Relaxed structures: R-3m NaHoS2(10-14) on P63/mmc WSe2(0001)

3 cells of NaHoS2(10-14) on 10 of WSe2(0001), with [3-2-1-1] along [5-4-10]; the film is strained by +2.2% and −1.9% in the plane and +0.2% along its normal. The learned potential PET-MAD placed the film on the substrate, for up to three pairs of terminations. DFT then relaxed up to 6 Å on each side of the interface, with the rest of the substrate held and the rest of the film rigid, and the same atoms of each slab alone.

The interface (21 Ho, 21 Na, 42 S, 80 Se and 40 W atoms), relaxed in r2SCAN+rVV10:
204
Lattice="-1.6497 8.5719 0 -9.8979 -5.7146 0 0 0 57.6" pbc="T T F"
Se -9.892 -1.912 7.099
Se -6.592 -1.912 7.099
Se -8.242 0.946 7.099
Se -4.942 0.946 7.099
Se -1.643 0.946 7.099
Se -9.892 3.803 7.099
Se -6.592 3.803 7.099
Se -3.293 3.803 7.099
Se -4.942 6.66 7.099
Se -1.643 6.66 7.099
W -9.894 -3.816 8.763
W -8.245 -0.959 8.763
W -4.945 -0.959 8.763
W -9.894 1.898 8.763
W -6.595 1.898 8.763
W -3.296 1.898 8.763
W -8.245 4.755 8.763
W -4.945 4.755 8.763
W -1.646 4.755 8.763
W -3.296 7.613 8.763
Se -9.894 -1.912 10.423
Se -6.595 -1.912 10.423
Se -8.245 0.945 10.423
Se -4.945 0.945 10.423
Se -1.646 0.945 10.423
Se -9.894 3.803 10.423
Se -6.595 3.803 10.423
Se -3.295 3.803 10.423
Se -4.945 6.66 10.423
Se -1.646 6.66 10.423
Se -9.898 -3.81 13.739
Se -6.599 -3.81 13.739
Se -8.248 -0.952 13.739
Se -4.949 -0.952 13.739
Se -1.65 -0.952 13.739
Se -9.898 1.905 13.739
Se -6.599 1.905 13.739
Se -3.299 1.905 13.739
Se -4.949 4.762 13.739
Se -1.65 4.762 13.739
W -8.248 -4.762 15.406
W -9.898 -1.905 15.406
W -6.599 -1.905 15.406
W -3.299 -1.905 15.406
W -8.248 0.952 15.406
W -4.949 0.952 15.406
W -1.65 0.952 15.406
W -6.599 3.81 15.406
W -3.299 3.81 15.406
W -1.65 6.667 15.406
Se -9.898 -3.81 17.072
Se -6.599 -3.81 17.072
Se -8.248 -0.952 17.072
Se -4.949 -0.952 17.072
Se -1.65 -0.952 17.072
Se -9.898 1.905 17.072
Se -6.599 1.905 17.072
Se -3.299 1.905 17.072
Se -4.949 4.762 17.072
Se -1.65 4.762 17.072
Se -8.248 -4.762 20.281
Se -9.898 -1.905 20.281
Se -6.599 -1.905 20.281
Se -3.299 -1.905 20.281
Se -8.248 0.952 20.281
Se -4.949 0.952 20.281
Se -1.65 0.952 20.281
Se -6.599 3.81 20.281
Se -3.299 3.81 20.281
Se -1.65 6.667 20.281
W -9.898 -3.81 21.947
W -6.599 -3.81 21.947
W -8.248 -0.952 21.947
W -4.949 -0.952 21.947
W -1.65 -0.952 21.947
W -9.898 1.905 21.947
W -6.599 1.905 21.947
W -3.299 1.905 21.947
W -4.949 4.762 21.947
W -1.65 4.762 21.947
Se -8.248 -4.762 23.614
Se -9.898 -1.905 23.614
Se -6.599 -1.905 23.614
Se -3.299 -1.905 23.614
Se -8.248 0.952 23.614
Se -4.949 0.952 23.614
Se -1.65 0.952 23.614
Se -6.599 3.81 23.614
Se -3.299 3.81 23.614
Se -1.65 6.667 23.614
Se -9.884 -3.793 26.869
Se -6.586 -3.787 26.872
Se -8.245 -0.934 26.874
Se -4.942 -0.937 26.864
Se -1.634 -0.93 26.864
Se -9.885 1.928 26.873
Se -6.598 1.92 26.869
Se -3.293 1.916 26.861
Se -4.942 4.784 26.86
Se -1.643 4.782 26.864
W -8.232 -4.74 28.54
W -9.899 -1.89 28.532
W -6.589 -1.883 28.537
W -3.284 -1.882 28.528
W -8.246 0.97 28.542
W -4.946 0.967 28.528
W -1.639 0.972 28.532
W -6.584 3.828 28.532
W -3.297 3.823 28.52
W -1.639 6.689 28.535
Se -9.885 -3.793 30.203
Se -6.568 -3.784 30.204
Se -8.255 -0.945 30.202
Se -4.932 -0.938 30.199
Se -1.634 -0.927 30.198
Se -9.891 1.932 30.208
Se -6.59 1.923 30.202
Se -3.297 1.92 30.193
Se -4.932 4.789 30.192
Se -1.663 4.777 30.193
S -2.94 -1.606 33.415
S -6.758 -0.639 33.429
S -10.616 0.323 33.428
Na -0.392 -0.069 33.486
Na -4.226 0.875 33.52
Na -8.08 1.835 33.497
S -7.726 -4.196 33.585
Ho -5.303 -2.842 33.626
Ho -9.132 -1.863 33.632
S -1.647 2.486 33.567
S -5.502 3.419 33.572
Ho -3.087 4.796 33.625
S -5.351 -2.963 36.249
S -3.149 4.662 36.249
Ho -7.76 -4.313 36.289
S -9.195 -2.002 36.256
Na -2.803 -1.424 36.278
Na -6.643 -0.469 36.283
Na -10.496 0.487 36.282
Ho -1.704 2.359 36.285
Ho -5.556 3.307 36.285
S -0.259 0.092 36.383
S -4.099 1.045 36.385
S -7.951 1.996 36.383
S -7.769 -4.33 39.023
S -1.721 2.337 39.023
S -5.57 3.289 39.023
Na -5.234 -2.807 39.103
Na -9.083 -1.855 39.103
Ho -0.284 0.051 39.103
Ho -4.134 1.003 39.103
Ho -7.983 1.956 39.103
Na -3.035 4.812 39.103
S -2.699 -1.284 39.182
S -6.549 -0.331 39.182
S -10.398 0.621 39.182
S -0.331 0.006 41.828
S -4.181 0.958 41.828
S -8.03 1.911 41.828
Na -7.694 -4.186 41.907
Ho -2.745 -1.328 41.907
Ho -6.594 -0.375 41.907
Ho -10.443 0.577 41.907
Na -1.645 2.481 41.907
Na -5.495 3.434 41.907
S -5.16 -2.662 41.987
S -9.009 -1.71 41.987
S -2.96 4.957 41.987
S -2.792 -1.373 44.632
S -6.641 -0.421 44.632
S -10.49 0.532 44.632
Ho -5.205 -2.706 44.712
Ho -9.054 -1.754 44.712
Na -0.256 0.15 44.712
Na -4.105 1.103 44.712
Na -7.955 2.055 44.712
Ho -3.005 4.913 44.712
S -7.62 -4.041 44.791
S -1.571 2.626 44.791
S -5.42 3.579 44.791
S -5.237 -2.75 47.458
S -9.086 -1.798 47.458
S -3.037 4.869 47.458
Ho -7.637 -4.077 47.551
Na -2.699 -1.257 47.561
Na -6.548 -0.305 47.561
S -0.152 0.266 47.555
Na -10.397 0.648 47.561
S -4.001 1.219 47.555
S -7.851 2.171 47.555
Ho -1.588 2.591 47.551
Ho -5.438 3.543 47.551
Ho -0.21 0.116 50.199
Ho -4.059 1.068 50.199
Ho -7.908 2.021 50.199
S -7.699 -4.218 50.282
S -1.651 2.449 50.282
S -5.5 3.401 50.282
Na -5.123 -2.622 50.361
Na -8.972 -1.67 50.361
Na -2.923 4.997 50.361
S -2.576 -1.115 50.491
S -6.426 -0.163 50.491
S -10.275 0.79 50.491

The strained slab of R-3m NaHoS2(10-14) alone (21 Ho, 21 Na and 42 S atoms), relaxed in r2SCAN+rVV10:
84
Lattice="-1.6497 8.5719 0 -9.8979 -5.7146 0 0 0 30.24" pbc="T T F"
S -2.926 -1.597 6.571
S -6.775 -0.644 6.571
S -10.624 0.308 6.57
Na -0.392 -0.075 6.675
Na -4.242 0.878 6.674
Na -8.09 1.831 6.674
S -7.694 -4.175 6.773
S -1.645 2.491 6.773
S -5.495 3.444 6.773
Ho -5.288 -2.811 6.87
Ho -9.137 -1.859 6.87
Ho -3.088 4.807 6.869
Ho -7.755 -4.318 9.491
S -5.346 -2.956 9.481
S -9.195 -2.003 9.481
Na -2.796 -1.418 9.471
Na -6.645 -0.465 9.476
Na -10.494 0.488 9.473
Ho -1.707 2.349 9.491
Ho -5.556 3.301 9.491
S -3.146 4.663 9.481
S -0.254 0.087 9.586
S -4.103 1.04 9.586
S -7.952 1.992 9.586
S -7.772 -4.347 12.236
S -1.724 2.32 12.236
S -5.573 3.272 12.236
Na -5.237 -2.824 12.315
Na -9.086 -1.871 12.315
Ho -0.287 0.034 12.315
Ho -4.137 0.986 12.315
Ho -7.986 1.939 12.315
Na -3.038 4.796 12.315
S -2.703 -1.3 12.394
S -6.552 -0.348 12.394
S -10.401 0.604 12.394
S -0.334 -0.011 15.04
S -4.184 0.941 15.04
S -8.033 1.894 15.04
Na -7.697 -4.202 15.12
Ho -2.748 -1.345 15.12
Ho -6.597 -0.392 15.12
Ho -10.446 0.56 15.12
Na -1.648 2.465 15.12
Na -5.498 3.417 15.12
S -5.163 -2.679 15.199
S -9.012 -1.727 15.199
S -2.963 4.94 15.199
S -2.795 -1.39 17.845
S -6.644 -0.437 17.845
S -10.493 0.515 17.845
Ho -5.208 -2.723 17.924
Ho -9.057 -1.771 17.924
Na -0.259 0.134 17.924
Na -4.108 1.086 17.924
Na -7.958 2.038 17.924
Ho -3.008 4.896 17.924
S -7.623 -4.058 18.003
S -1.574 2.609 18.003
S -5.423 3.562 18.003
S -5.24 -2.767 20.671
S -9.089 -1.815 20.671
S -3.04 4.852 20.671
Ho -7.64 -4.093 20.764
Na -2.702 -1.274 20.773
Na -6.551 -0.322 20.773
S -0.155 0.249 20.767
Na -10.4 0.631 20.773
S -4.004 1.202 20.767
S -7.854 2.154 20.767
Ho -1.591 2.574 20.764
Ho -5.441 3.526 20.764
Ho -0.213 0.099 23.411
Ho -4.062 1.051 23.411
Ho -7.911 2.004 23.411
S -7.702 -4.235 23.494
S -1.654 2.432 23.494
S -5.503 3.385 23.494
Na -5.126 -2.639 23.573
Na -8.975 -1.686 23.573
Na -2.926 4.981 23.573
S -2.579 -1.132 23.703
S -6.428 -0.18 23.703
S -10.278 0.773 23.703
